Relaxed surfaces of SbN9 (P-1)

Miller indices refer to the conventional cell with roughly a = 6.7 Å, b = 6.9 Å, c = 7.0 Å, alpha = 83.7°, beta = 65.8°, gamma = 83.6°. A slab's termination, or an adsorbate's site, needn't be the most stable one. Unless it was free, the lattice is the bulk crystal's, which may come from another functional.

A (010) slab (36 N and 4 Sb atoms), relaxed in r2SCAN+rVV10:
40
Lattice="6.5376 0 0 -2.7154 6.3562 0 0 0 27.4721" pbc="T T F"
N 4.202 1.944 7.114
N 3.194 5.06 7.595
N 4.474 2.196 8.184
N 2.496 5.47 8.39
N 1.514 2.755 8.695
N 1.089 1.796 9.132
N 4.76 2.498 9.339
N 1.739 5.887 9.253
N 0.642 0.766 9.597
Sb -0.755 4.897 9.985
Sb 5.3 0.885 10.689
N 3.936 5.022 11.09
N -0.197 3.303 11.359
N 3.414 3.975 11.425
N 0.126 6.247 11.411
N 2.911 3.009 11.744
N 2.124 0.303 12.307
N 0.156 3.61 12.483
N 1.473 0.717 13.14
N 0.507 3.868 13.533
N 4.764 1.375 13.94
N 3.798 4.526 14.333
N 5.114 1.633 14.989
N 3.147 4.94 15.165
N 2.359 2.234 15.728
N 1.857 1.268 16.048
N 5.468 1.941 16.113
N 2.43 5.352 16.061
N 1.335 0.221 16.382
Sb -0.029 4.358 16.783
Sb 6.026 0.346 17.487
N -1.909 4.478 17.875
N 0.511 2.745 18.134
N 0.817 5.712 18.22
N 4.181 3.447 18.34
N 3.757 2.488 18.777
N 0.059 6.129 19.082
N 0.797 3.047 19.288
N 2.077 0.183 19.878
N 1.069 3.3 20.358

A (111) slab (54 N and 6 Sb atoms), relaxed in r2SCAN+rVV10:
60
Lattice="7.4168 0 0 3.9442 8.255 0 0 0 28.4149" pbc="T T F"
N 7.872 3.656 6.754
N 7.412 3.181 7.675
N 5.007 0.24 7.81
N 3.778 7.798 7.946
N 10.119 8.163 7.895
Sb 4.411 2.038 8.678
N 6.889 2.659 8.652
N 2.6 0.998 9.268
N 6.555 6.893 9.256
N 6.565 8.024 9.261
N 2.126 3.662 9.587
N 9.51 4.849 9.856
N 9.529 5.96 10.093
N 5.334 1.573 10.536
Sb 8.082 2.407 10.472
N 4.884 4.666 10.616
N 5.959 4.44 10.905
N 7.108 4.211 11.225
N 4.76 0.8 11.283
N 4.357 7.588 11.724
N 4.252 0.094 12.014
N 3.952 6.839 12.476
N 1.804 3.408 12.57
N 2.954 3.179 12.897
N 4.024 2.948 13.193
Sb 8.321 5.236 13.311
N 3.501 6.019 13.256
N 6.737 1.761 13.797
N 6.753 2.881 13.985
N 6.733 4.084 14.183
N 6.193 6.781 14.232
N 6.173 7.983 14.43
N 2.244 0.848 14.618
Sb 4.605 5.628 15.104
N 9.425 4.846 15.159
N 8.902 7.916 15.222
N 9.972 7.686 15.518
N 3.705 7.456 15.845
N 8.974 4.025 15.939
N 4.729 2.515 16.401
N 8.569 3.276 16.691
N 4.222 1.81 17.132
N 5.818 6.653 17.19
N 6.967 6.425 17.51
N 8.042 6.198 17.799
Sb 0.9 0.203 17.943
N 3.648 1.037 17.879
N 3.397 4.904 18.322
N 3.416 6.015 18.559
N 10.8 7.203 18.828
N 6.381 1.612 19.147
N 6.361 2.841 19.154
N 6.371 3.971 19.159
Sb 4.571 0.572 19.737
N 6.037 8.205 19.763
N 2.806 2.701 20.52
N 1.731 3.067 20.469
N 3.974 2.37 20.605
N 5.514 7.683 20.74
N 5.054 7.209 21.661

A (121) slab (72 N and 8 Sb atoms), relaxed in r2SCAN+rVV10:
80
Lattice="7.4168 0 0 0.5752 12.3347 0 0 0 29.7319" pbc="T T F"
N 0.834 4.882 7.28
N 0.257 5.122 8.226
N 7.023 5.372 9.234
N 2.171 8.999 9.342
N 5.04 2.845 9.385
Sb 4.434 4.836 9.458
N 6.207 2.563 9.577
N 2.191 7.884 9.554
N 7.281 2.235 9.755
N 2.249 6.686 9.775
N 5.049 8.075 9.996
N 4.376 11.26 10.192
N 2.625 4.103 10.38
N 6.078 7.941 10.462
N 2.645 2.961 10.837
Sb 0.729 5.883 11.027
N 7.174 7.827 10.97
N 3.967 10.839 11.16
N 2.633 1.913 11.258
N 5.339 5.188 11.352
N 3.51 10.365 12.196
N 4.753 4.772 12.336
N 5.609 1.463 12.383
Sb 0.965 9.655 12.526
N 5.6 0.346 12.59
N 1.84 7.688 12.57
N 6.202 11.483 12.818
N 3.002 7.605 12.921
N 4.085 7.501 13.243
N 0.431 3.577 13.335
N 4.233 4.413 13.28
N 0.922 0.545 13.372
N 1.999 0.441 13.713
N 6.768 8.925 13.74
N 6.781 7.743 14.036
Sb 4.619 10.709 14.039
N 3.155 0.346 14.08
N 7.428 3.189 14.315
N 6.75 6.641 14.31
N 2.024 10.01 14.386
N 6.958 2.74 15.346
N 2.232 6.109 15.422
N 1.554 9.561 15.417
N 5.252 0.069 15.652
Sb 4.363 2.041 15.693
N 2.201 5.007 15.696
N 2.213 3.825 15.992
N 6.983 12.309 16.018
N 1.134 9.173 16.397
N 0.643 12.205 16.36
N 4.897 5.249 16.489
N 4.749 8.337 16.452
N 5.98 5.146 16.81
N 2.78 1.267 16.913
N 2.807 0.07 17.142
Sb 0.6 3.095 17.206
N 7.142 5.062 17.162
N 3.372 11.288 17.349
N 4.228 7.978 17.396
N 5.472 2.385 17.536
N 3.643 7.562 18.38
N 6.349 10.837 18.474
N 5.014 1.911 18.572
Sb 0.836 6.867 18.705
N 1.808 4.923 18.761
N 6.336 9.789 18.895
N 2.904 4.809 19.27
N 6.356 8.647 19.351
N 4.606 1.49 19.54
N 3.933 4.675 19.736
N 6.733 6.064 19.957
N 1.701 10.515 19.977
N 6.79 4.866 20.177
N 2.775 10.187 20.155
Sb 4.547 7.915 20.274
N 3.942 9.905 20.347
N 6.811 3.751 20.39
N 1.959 7.378 20.498
N 1.308 7.628 21.505
N 0.731 7.868 22.452

A (212) slab (90 N and 10 Sb atoms), relaxed in r2SCAN+rVV10:
100
Lattice="7.4168 0 0 3.8406 14.0978 0 0 0 29.5" pbc="T T F"
N 7.533 2.83 7.028
N 2.385 2.21 7.116
N 1.205 2.508 7.09
N 3.491 12.461 7.321
N 3.907 13.299 7.961
N 4.773 4.206 8.085
N 4.766 3.116 8.387
Sb 3.005 0.743 8.463
N 0.542 0.11 8.634
N 4.795 1.934 8.725
N 2.322 8.514 9.734
N 8.565 8.834 9.729
N 7.482 9.178 9.682
N 9.133 13.596 9.826
N 2.067 1.745 10.089
Sb 6.755 0.97 10.251
N 7.193 4.408 10.281
N 2.609 2.741 10.534
N 9.164 12.563 10.471
N 4.72 10.5 10.552
N 7.511 5.371 10.793
N 4.719 9.439 10.943
N 3.085 3.667 10.988
Sb 2.958 7.092 11.118
N 9.145 11.593 11.062
N 6.372 12.999 11.158
N 7.886 6.408 11.317
N 4.744 8.286 11.366
N 5.294 13.299 11.351
N 4.141 13.612 11.569
N 5.612 0.742 12.542
N 5.212 5.831 12.494
N 9.416 8.122 12.725
N 4.465 1.071 12.782
Sb 6.678 7.292 12.935
N 3.398 1.386 13
N 5.219 4.799 13.14
N 6.901 10.616 13.124
N 8.087 2.716 13.166
N 2.561 9.101 13.184
N 3.062 10.008 13.648
N 7.31 11.571 13.584
N 0.658 1.721 13.712
N 5.175 3.829 13.729
N 2.452 5.215 13.808
Sb 10.354 13.361 13.855
N 8.797 5.522 14.022
N 7.763 12.603 14.045
N 0.681 0.65 14.294
N 7.648 5.842 14.261
N 5.517 7.026 15.239
N 5.067 12.218 15.206
N 5.402 0.265 15.455
N 4.369 7.345 15.478
Sb 6.652 13.604 15.645
N 3.296 7.652 15.692
N 7.99 9.039 15.771
N 5.09 11.147 15.788
N 5.855 1.297 15.916
N 2.686 2.859 15.852
N 3.187 3.767 16.316
N 5.079 10.151 16.334
N 6.264 2.252 16.376
N 7.946 8.069 16.36
N 9.768 11.482 16.5
Sb 6.487 5.576 16.565
N 8.7 11.797 16.718
N 3.749 4.746 16.775
N 7.953 7.037 17.006
N 7.553 12.126 16.958
N 5.448 13.353 17.931
N 8.422 4.582 18.134
N 4.295 13.667 18.149
N 5.28 6.46 18.183
N 10.633 13.967 18.342
N 4.02 1.275 18.438
Sb 2.79 5.776 18.382
N 2.664 9.201 18.512
N 1.029 3.429 18.557
N 5.654 7.497 18.707
N 1.028 2.368 18.948
N 4.001 0.305 19.029
N 3.139 10.127 18.966
N 5.972 8.46 19.219
Sb 6.411 11.898 19.249
N 3.682 11.123 19.411
N 7.872 13.37 19.674
N 5.683 3.69 19.818
N 4.601 4.034 19.771
N 3.426 4.354 19.766
N 8.37 10.934 20.775
N 5.206 12.758 20.866
Sb 10.16 12.125 21.037
N 8.399 9.752 21.113
N 8.392 8.662 21.415
N 5.682 13.667 21.539
N 2.257 0.406 22.179
N 4.544 10.36 22.41
N 3.363 10.658 22.384
N 5.632 10.038 22.472

A (101) slab (36 N and 4 Sb atoms), relaxed in r2SCAN+rVV10 with the first 14 atoms held:
40
Lattice="6.8509 0 0 0.1122 7.416 0 0 0 25.3176" pbc="T T F"
Sb 5.003 0.481 10.669
N 3.586 2.098 10.79
N 2.819 2.091 11.738
N 3.49 4.818 12.359
N 3.857 5.891 12.401
N 4.245 7.043 12.462
N 2.11 2.114 12.624
N 0.992 6.614 12.693
N 5.707 1.686 12.856
N 6.095 2.838 12.917
N 6.462 3.91 12.959
N 0.283 6.638 13.58
N 6.366 6.631 14.527
Sb 4.837 0.832 14.649
N 5.638 7.24 7.068
N 5.397 6.137 7.207
N 5.176 4.944 7.3
N 0.492 2.511 7.42
N 6.451 2.535 8.114
N 5.491 2.511 8.881
Sb 4.243 4.241 9.035
N 1.289 0.127 9.392
N 3.62 6.768 9.537
N 2.477 7.185 9.474
N 6.837 4.763 10.232
N 5.714 5.237 10.238
N 1.04 4.341 10.261
N 4.238 3.491 15.079
N 3.115 3.966 15.086
N 2.061 4.387 15.057
N 0.625 1.543 15.844
N 6.332 1.96 15.78
N 1.7 1.186 15.925
Sb 5.709 4.487 16.282
N 4.461 6.217 16.437
N 3.501 6.194 17.203
N 2.609 6.217 17.898
N 4.776 3.785 18.017
N 4.556 2.591 18.11
N 4.314 1.489 18.25

A (1-11) slab (54 N and 6 Sb atoms), relaxed in r2SCAN+rVV10 with the first 34 atoms held:
60
Lattice="7.4168 0 0 3.2654 9.4065 0 0 0 29.7005" pbc="T T F"
N 3.157 2.798 11.865
N 5.417 1.084 12.121
N 3.121 6.911 12.189
N 5.859 6.036 12.319
N 9.461 7.219 12.362
N 3.568 3.674 12.461
N 8.302 7.554 12.532
N 6.22 9.032 13.125
N 7.689 3.507 13.195
N 5.398 1.144 13.338
N 5.062 9.368 13.295
N 0.719 0.269 13.467
N 5.841 6.096 13.536
N 8.101 4.382 13.792
N 5.412 1.193 14.472
N 8.55 5.3 14.453
Sb 7.436 7.187 14.485
N 2.477 2.11 15.228
Sb 3.718 5.522 15.216
N 2.603 7.409 15.247
N 3.053 8.327 15.909
N 7.169 3.034 16.233
N 5.313 6.613 16.165
N 2.49 2.159 16.363
N 6.092 3.342 16.406
N 3.464 9.203 16.505
N 4.933 3.677 16.576
N 2.851 5.155 17.169
N 7.586 9.036 17.239
N 9.11 5.49 17.339
N 5.295 6.673 17.382
N 8.032 5.798 17.511
N 2.472 2.219 17.58
N 4.732 0.505 17.836
N 5.823 0.286 7.193
N 3.1 1.584 8.009
N 2.011 1.812 8.249
N 5.845 0.542 8.292
N 0.84 2.061 8.458
N 3.49 7.449 9.179
N 5.817 0.809 9.495
N 3.924 8.315 9.768
Sb 7.543 1.686 10.392
N 4.418 9.22 10.432
Sb 3.838 0.029 11.158
N 2.705 1.883 11.2
N 5.851 5.975 11.185
N 5.184 1.42 18.5
Sb 4.051 3.274 18.542
N 5.303 6.735 18.516
Sb 7.762 1.617 19.309
N 6.736 3.49 19.269
N 7.23 4.395 19.932
N 2.072 2.494 20.205
N 7.664 5.26 20.521
N 7.049 1.242 21.243
N 2.044 2.761 21.408
N 5.877 1.491 21.451
N 4.789 1.719 21.691
N 2.065 3.017 22.507

A (1-10) slab (54 N and 6 Sb atoms), relaxed in r2SCAN+rVV10:
60
Lattice="6.9119 0 0 3.5473 9.3714 0 0 0 28.4051" pbc="T T F"
N 1.807 3.014 7.038
N 1.139 2.779 7.926
N 7.312 2.527 8.863
Sb 4.768 3.105 8.941
N 5.611 5.035 8.94
N 6.322 8.521 8.869
N 9.608 8.959 8.93
N 2.86 0.194 9.3
N 2.981 1.322 9.764
N 6.394 5.306 9.825
N 10.235 9.26 9.827
N 3.058 3.984 9.94
N 3.195 5.115 10.38
N 7.144 5.592 10.635
N 0.431 0.204 10.809
Sb 1.28 2.184 10.813
N 5.602 2.664 10.837
N 3.297 6.167 10.789
N 8.025 8.477 11.501
N 4.843 2.345 11.736
N 7.328 8.13 12.325
N 4.166 2.045 12.593
N 5.249 4.862 13.226
N 6.566 7.763 13.201
Sb 4.032 8.292 13.235
N 1.366 0.881 13.283
N 1.962 4.315 13.26
N 2.057 5.372 13.665
N 5.875 5.142 14.131
N 9.102 6.498 14.107
N 2.013 1.17 14.274
N 9.245 9.185 14.298
N 5.83 0.939 14.74
N 5.926 1.997 15.145
N 6.522 5.43 15.122
N 2.639 1.45 15.18
Sb 7.403 7.391 15.17
N 4.869 7.92 15.204
N 3.722 4.266 15.812
N 4.107 7.553 16.08
N 3.045 3.967 16.669
N 3.41 7.206 16.904
N 4.591 0.145 17.617
N 2.286 3.648 17.568
Sb 6.607 4.128 17.592
N 7.457 6.108 17.597
N 0.744 0.72 17.77
N 4.693 1.197 18.025
N 4.829 2.328 18.465
N 1.494 1.005 18.58
N 4.906 4.989 18.641
N 8.112 6.423 18.578
N 5.027 6.117 19.105
N 2.277 1.276 19.465
Sb 3.119 3.207 19.464
N 7.488 3.784 19.542
N 8.739 6.724 19.475
N 5.113 7.162 19.536
N 6.749 3.532 20.479
N 6.081 3.298 21.367

A (100) slab (36 N and 4 Sb atoms), relaxed in r2SCAN+rVV10:
40
Lattice="6.9119 0 0 -0.7963 6.8044 0 0 0 25.1905" pbc="T T F"
N 4.328 1.834 6.996
N 1.283 4.406 7.395
N 3.692 2.093 7.897
N 2.074 5.146 7.937
N 5.856 6.392 8.14
N 2.834 5.852 8.414
N 5.764 5.314 8.477
Sb 0.451 2.851 8.564
N 5.64 4.154 8.836
N 2.975 2.362 8.85
N 5.552 1.931 10.31
N 1.27 3.674 10.34
Sb 3.858 3.287 10.589
N 5.445 0.791 10.727
N 1.714 0.08 10.771
N 4.572 6.535 11.126
N 0.507 3.98 11.239
N 2.35 0.88 11.267
N 3.007 1.74 11.825
N -0.18 4.275 12.09
N 0.176 1.344 13.1
N 3.901 3.878 13.366
N 4.559 4.738 13.924
N 6.402 1.638 13.952
N 1.54 5.888 14.065
N 5.195 5.538 14.42
N 1.464 4.827 14.463
Sb 3.051 2.332 14.602
N 5.639 1.945 14.85
N 1.356 3.687 14.88
N 3.934 3.256 16.34
N 1.269 1.465 16.355
Sb 6.457 2.768 16.627
N 1.145 0.304 16.714
N 3.279 6.571 16.776
N 0.256 6.031 17.05
N 4.834 0.472 17.253
N 3.217 3.525 17.293
N 5.626 1.212 17.796
N 2.581 3.784 18.194

A (102) slab (72 N and 8 Sb atoms), relaxed in r2SCAN+rVV10:
80
Lattice="6.8509 0 0 -0.579 12.1404 0 0 0 29.1217" pbc="T T F"
N 0.06 11.757 7.34
N 3.395 8.217 7.715
N 2.214 8.457 7.875
N 1.1 8.674 7.97
N 6.009 11.458 7.954
N 5.363 1.843 8.42
N 5.037 11.091 8.609
N 5.592 2.933 8.907
N 5.843 3.965 9.316
N 2.926 5.036 9.267
Sb 4.695 8.581 9.332
Sb 4.354 0.418 9.577
N 3.343 5.946 9.799
N 3.268 9.867 10.22
N 3.784 6.907 10.414
N 0.538 11.958 10.737
N 0.564 6.219 10.778
N 0.066 0.212 10.907
N 2.463 9.377 10.993
N 5.798 0.639 11.137
N 3.729 2.361 11.165
N 2.571 2.723 11.293
N 1.489 3.055 11.389
N -0.257 5.86 11.471
N 1.708 8.967 11.735
N 5.318 8.465 11.875
N 5.708 5.451 12.21
N 5.666 9.451 12.498
Sb 5.185 2.887 12.751
N 2.91 11.505 12.789
Sb 4.304 6.908 12.953
N 5.998 10.385 13.049
N 3.876 0.285 13.324
N 3.68 4.199 13.493
N 4.287 1.27 13.914
N 1.017 0.802 13.988
N 1.14 6.572 14.15
N 2.913 3.762 14.333
N 0.076 6.937 14.322
N 5.79 7.317 14.532
N 3.695 9.019 14.59
N 0.3 0.434 14.788
N 2.559 9.4 14.8
N 1.495 9.764 14.971
N 2.197 3.394 15.133
N 5.778 2.926 15.208
N 5.806 12.137 15.629
N 6.188 3.911 15.797
N 3.487 5.952 16.072
Sb 5.182 9.428 16.168
N 6.576 4.831 16.332
Sb 4.879 1.309 16.37
N 3.82 6.885 16.623
N 3.778 10.885 16.911
N 4.168 7.871 17.247
N 0.926 7.37 17.387
N 1.724 1.141 17.732
N 2.891 10.476 17.651
N 0.642 1.473 17.829
N 6.336 1.835 17.956
N 4.266 3.557 17.985
N 0.171 6.959 18.128
N 3.148 3.984 18.215
N 2.07 10.118 18.344
N 2.096 4.378 18.385
N 5.701 9.43 18.707
N 6.218 6.469 18.901
N 6.143 10.391 19.322
Sb 5.71 3.778 19.545
N 4.221 0.231 19.806
Sb 4.79 7.756 19.79
N -0.292 11.3 19.855
N 4.472 1.263 20.214
N 4.449 5.245 20.513
N 4.702 2.353 20.702
N 3.476 4.879 21.168
N 1.535 7.662 21.151
N 0.421 7.879 21.247
N 6.091 8.119 21.407
N 2.574 4.579 21.781

A (110) slab (54 N and 6 Sb atoms), relaxed in r2SCAN+rVV10:
60
Lattice="6.9119 0 0 1.7721 8.7786 0 0 0 30.3425" pbc="T T F"
N 6.774 3.13 7.428
N 3.726 2.407 7.71
N 2.9 1.631 7.828
N 2.028 0.792 7.925
N 6.611 2.391 8.267
N 6.413 1.598 9.187
N 6.892 7.41 9.483
Sb 1.23 0.471 9.844
N 6.261 8.238 9.928
N 3.769 0.328 10.404
N 2.06 2.306 10.549
N 1.293 3.182 10.901
Sb 4.672 2.175 11.018
N 7.508 4.014 11.233
N 6.336 1.019 11.79
N 2.375 6.569 11.824
N 6.071 6.47 12.381
N 5.413 5.555 12.532
N 4.733 4.554 12.668
N 2.277 6.007 12.805
N 6.218 0.48 12.877
N 3.791 1.954 12.979
N 3.124 0.955 13.187
N 2.48 0.044 13.402
N 2.14 5.401 13.854
N 7.915 8.759 13.893
N 0.93 2.561 14.147
N 7.151 3.33 14.614
Sb 3.84 4.239 14.594
N 6.393 4.143 15.11
N 4.676 6.132 15.233
Sb 7.23 6.037 15.748
N 3.919 6.945 15.728
N 3.228 7.714 16.195
N 3.155 1.516 16.45
N 2.018 4.874 16.489
N 6.817 1.453 16.94
N 6.174 0.542 17.156
N 7.279 8.321 17.364
N 3.079 1.017 17.466
N 1.881 4.269 17.537
N 6.336 5.722 17.675
N 5.657 4.72 17.811
N 4.999 3.805 17.961
N 1.783 3.706 18.519
N 2.961 0.477 18.553
N 3.562 6.261 19.11
Sb 6.398 8.1 19.324
N 2.865 7.093 19.441
N 2.098 7.97 19.794
N 5.528 1.169 19.939
N 4.809 2.037 20.414
Sb 1.156 1.026 20.499
N 4.177 2.865 20.859
N 4.657 8.677 21.155
N 4.459 7.884 22.075
N 0.357 0.705 22.418
N 8.17 8.644 22.514
N 7.344 7.868 22.633
N 4.296 7.145 22.914

A (2-11) slab (72 N and 8 Sb atoms), relaxed in r2SCAN+rVV10 with the first 40 atoms held:
80
Lattice="10.0203 0 0 2.1604 10.0523 0 0 0 28.6627" pbc="T T F"
N 3.137 0.488 11.972
N 3.055 8.367 12.07
N 9.874 8.603 12.109
N 2.843 3.674 12.501
N 3.647 7.448 12.607
N 1.82 3.244 12.743
Sb 8.422 4.166 12.704
N 6.865 8.254 12.742
N 8.181 1.991 12.839
N 6.272 4.265 12.784
N 0.718 2.808 13.023
N 2.626 0.534 13.078
N 7.079 1.554 13.119
N 4.194 6.597 13.12
Sb 0.477 0.633 13.158
N 7.412 7.403 13.255
N 6.055 1.125 13.361
N 11.205 6.248 13.753
N 8.004 6.484 13.791
N 5.761 4.311 13.89
N 10.711 6.313 14.773
N 8.469 4.141 14.871
N 5.267 4.377 14.91
N 10.417 9.5 15.302
N 9.06 3.222 15.408
N 2.258 4.027 15.543
N 9.393 9.07 15.544
Sb 5.975 9.991 15.505
N 1.665 0.039 15.585
N 5.734 7.817 15.64
N 8.291 8.634 15.824
N 9.607 2.371 15.921
N 10.2 6.36 15.879
N 4.632 7.38 15.92
Sb 8.051 6.459 15.959
N 2.805 3.176 16.056
N 3.608 6.951 16.162
N 6.598 2.021 16.554
N 3.396 2.257 16.592
N 1.154 0.085 16.691
N 3.962 6.634 7.079
N 4.53 5.811 7.624
N 5.157 4.919 8.163
N 8.452 4.893 8.235
N 7.851 4.771 9.185
N 9.306 2.285 9.79
N 7.482 7.873 9.766
Sb 2.967 8.335 9.949
N 6.463 7.446 10.012
N 10.89 8.365 9.999
N 2.841 6.165 10.064
N 7.241 4.616 10.241
Sb 5.123 4.888 10.263
N 1.76 5.646 10.283
N 5.35 7.018 10.297
N 9.858 1.493 10.384
N 10.79 5.128 10.482
N 3.632 0.434 10.951
N 0.44 0.617 10.986
N 10.38 8.485 11.095
N 6.092 2.14 17.567
N 0.66 0.138 17.712
N 6.012 10.008 17.677
N 5.682 5.496 18.18
N 6.614 9.131 18.279
N 1.102 3.606 18.366
N 4.692 4.978 18.379
Sb 1.328 5.737 18.4
N 9.231 6.008 18.421
N 3.611 4.459 18.599
Sb 3.485 2.29 18.713
N 5.583 2.26 18.664
N 10.009 3.178 18.651
N 8.99 2.751 18.897
N 7.166 8.34 18.873
N 8.621 5.853 19.478
N 8.02 5.732 20.427
N 1.295 5.705 20.499
N 1.922 4.814 21.039
N 2.49 3.991 21.583

A (011) slab (54 N and 6 Sb atoms), relaxed in r2SCAN+rVV10:
60
Lattice="6.5376 0 0 -1.9911 8.9295 0 0 0 31.4658" pbc="T T F"
N 4.997 6.483 7.011
N 1.963 7.589 7.4
N -1.428 7.405 7.663
N -1.332 8.428 8.33
N 1.591 7.464 8.462
N 1.217 7.313 9.622
N -0.058 4.445 9.868
N -0.736 5.323 10.101
Sb -0.658 8.212 10.294
N 5.055 6.249 10.376
N 3.467 8.143 11.39
Sb 2.575 6.188 11.49
N 4.738 0.184 11.559
N 4.086 1.104 11.697
N 0.759 2.06 12.095
N 0.755 7.082 12.2
N 4.972 3.974 12.427
N 1.18 3.022 12.528
N 1.61 4.07 12.976
N 0.288 6.676 13.247
N 4.522 3.594 13.397
N 3.188 6.18 13.601
N 3.547 7.234 14.094
N -0.171 6.319 14.221
N 4.046 3.18 14.437
N 2.717 0.315 14.637
N 3.903 8.203 14.572
N 2.056 1.199 14.901
Sb 2.191 4.104 15.081
N 1.338 2.134 15.21
N -0.271 4.013 16.256
Sb 5.413 2.043 16.385
N -0.99 4.948 16.565
N 4.886 5.832 16.829
N 1.709 6.874 16.894
N 3.558 2.967 17.029
N -0.754 8.758 17.245
N 2.066 7.842 17.372
N 2.425 8.896 17.865
N 3.082 2.553 18.069
N -1.212 8.4 18.219
N 5.994 2.077 18.489
N -0.114 3.125 18.937
N 2.632 2.173 19.038
N -1.68 7.995 19.266
N 0.307 4.087 19.371
N 3.517 5.044 19.769
N 2.866 5.963 19.907
Sb 3.038 8.889 19.976
N 2.146 6.933 20.076
N 0.558 8.828 21.089
Sb -0.267 6.865 21.172
N 1.802 0.824 21.365
N 1.124 1.703 21.597
N 4.396 7.763 21.844
N 4.022 7.613 23.004
N 0.408 6.648 23.136
N 0.503 7.672 23.802
N 3.65 7.487 24.066
N 0.615 8.594 24.454

A (01-1) slab (54 N and 6 Sb atoms), relaxed in r2SCAN+rVV10:
60
Lattice="6.5376 0 0 3.0978 9.6894 0 0 0 28.5913" pbc="T T F"
N 8.867 7.829 7.024
N 8.233 7.764 7.963
N 5.864 4.635 8.582
N 2.396 3.84 8.681
Sb 5.135 6.605 8.826
N 7.521 7.672 8.951
N 4.292 1.223 9.061
N 2.841 4.787 9.113
N 6.082 3.992 9.588
N 3.284 5.818 9.61
N 4.508 0.654 10.016
N 3.709 8.423 9.979
N 4.203 9.437 10.443
N 6.322 3.359 10.505
N 5.918 6.629 10.795
N 1.582 0.688 10.86
Sb 8.431 7.674 10.914
N 4.732 0.062 11.066
N 3.1 3.219 11.612
N 5.188 6.236 11.69
N 2.437 2.927 12.485
N 4.53 5.897 12.548
N 2.874 8.935 13.084
Sb 5.773 1.372 13.223
N 5.995 8.462 13.214
N 1.711 2.589 13.407
N 7.872 5.776 13.559
N 6.493 9.389 13.636
N 3.914 0.695 14.106
N 3.236 8.371 14.1
N 4.455 3.22 14.486
N 1.693 5.233 14.491
N 4.973 4.215 14.955
N 3.594 7.828 15.032
N 6.657 1.326 15.185
Sb 2.595 2.542 15.368
N 5.472 5.141 15.378
N 2.055 4.669 15.507
N 6.937 7.707 16.043
N 5.932 0.987 16.106
N 6.278 7.368 16.901
N 5.269 0.696 16.98
N 3.637 3.853 17.525
N 6.787 3.226 17.731
Sb 3.036 5.929 17.678
N 5.549 6.974 17.797
N 2.046 0.555 18.086
N 7.264 4.167 18.149
N 3.861 3.261 18.575
N 7.757 5.181 18.613
N 8.183 7.786 18.981
N 5.384 9.612 19.003
N 4.077 2.691 19.531
N 8.626 8.817 19.478
N 3.945 5.932 19.64
Sb 6.332 6.999 19.766
N 5.973 0.074 19.911
N 5.602 8.969 20.01
N 3.234 5.839 20.628
N 2.599 5.775 21.567

A (10-1) slab (54 N and 6 Sb atoms), relaxed in r2SCAN+rVV10:
60
Lattice="6.8509 0 0 1.4946 11.1259 0 0 0 28.1443" pbc="T T F"
N 5.563 5.523 7.172
N 5.204 5.539 8.244
N 1.471 5.695 8.695
N 1.971 4.683 8.852
N 2.484 3.59 8.98
N 5.503 8.457 9.302
N 4.817 5.507 9.409
N 6.637 8.505 9.736
N 7.704 8.599 10.121
Sb 3.981 3.381 10.437
Sb 4.064 7.33 10.363
N 4.72 0.088 10.805
N 7.137 2.186 10.786
N 1.354 2.205 11.164
N 3.305 5.094 11.491
N 2.504 2.206 11.577
N 6.987 5.275 11.74
N 6.255 6.139 11.806
N 5.468 7.063 11.922
N 5.924 11.121 11.897
N 3.58 8.899 12.447
N 2.781 9.819 12.481
N 2.042 10.683 12.5
N 2.89 4.949 12.626
N 4.702 2.742 13.055
N 5.61 10.995 13.071
N 5.822 2.683 13.524
N 2.494 4.843 13.682
Sb 3.149 1.548 14.02
N 6.874 2.659 13.957
Sb 4.972 8.703 14.124
N 1.247 7.591 14.187
N 5.627 5.408 14.463
N 2.299 7.568 14.621
N 3.419 7.509 15.09
N 4.005 10.382 15.073
N 5.232 5.302 15.518
N 7.574 10.694 15.644
N 5.34 0.432 15.663
N 4.541 1.352 15.698
N 2.653 3.188 16.222
N 3.692 10.256 16.248
N 1.866 4.112 16.339
N 1.134 4.976 16.404
N 5.617 8.045 16.568
N 4.816 5.157 16.653
N 6.767 8.046 16.98
N 3.401 10.163 17.339
N 7.835 8.065 17.358
Sb 4.14 6.869 17.708
Sb 4.057 2.921 17.781
N 0.417 1.652 18.024
N 1.485 1.746 18.408
N 3.304 4.744 18.735
N 2.618 1.794 18.843
N 5.637 6.661 19.165
N 6.15 5.568 19.292
N 6.65 4.556 19.449
N 2.917 4.712 19.9
N 2.558 4.728 20.973

A (001) slab (36 N and 4 Sb atoms), relaxed in r2SCAN+rVV10:
40
Lattice="6.5376 0 0 0.7243 6.8125 0 0 0 26.4862" pbc="T T F"
N 3.999 2.34 6.972
N 0.615 3.097 7.493
N 0.337 1.964 7.829
N 3.621 2.777 7.946
N 6.579 0.897 8.105
N 4.173 6.642 8.696
N 3.232 3.241 9.014
Sb 1.384 4.392 8.983
N 4.822 5.878 9.226
N 5.536 5.052 9.775
N 0.6 3.078 10.465
N 1.317 2.164 10.838
N 2.838 4.89 11.057
N 1.969 1.318 11.217
Sb 4.645 3.714 11.207
N 5.172 0.487 12.021
N 2.345 5.314 12.085
N 5.579 6.261 12.358
N 5.259 5.15 12.742
N 1.862 5.725 13.025
N 0.471 2.645 13.461
N 3.612 3.22 13.744
N 3.292 2.109 14.129
N 6.525 3.056 14.401
N 2.975 1.07 14.465
N 6.177 0.24 15.269
Sb 4.225 4.656 15.28
N 6.033 3.481 15.43
N 1.016 6.206 15.649
N 1.733 5.292 16.021
N 3.335 3.318 16.711
N 4.049 2.492 17.26
Sb 0.949 3.978 17.503
N 5.638 5.129 17.473
N 4.697 1.728 17.79
N 1.567 0.66 18.381
N 5.25 5.593 18.54
N 1.996 6.406 18.657
N 1.718 5.273 18.993
N 4.871 6.03 19.514
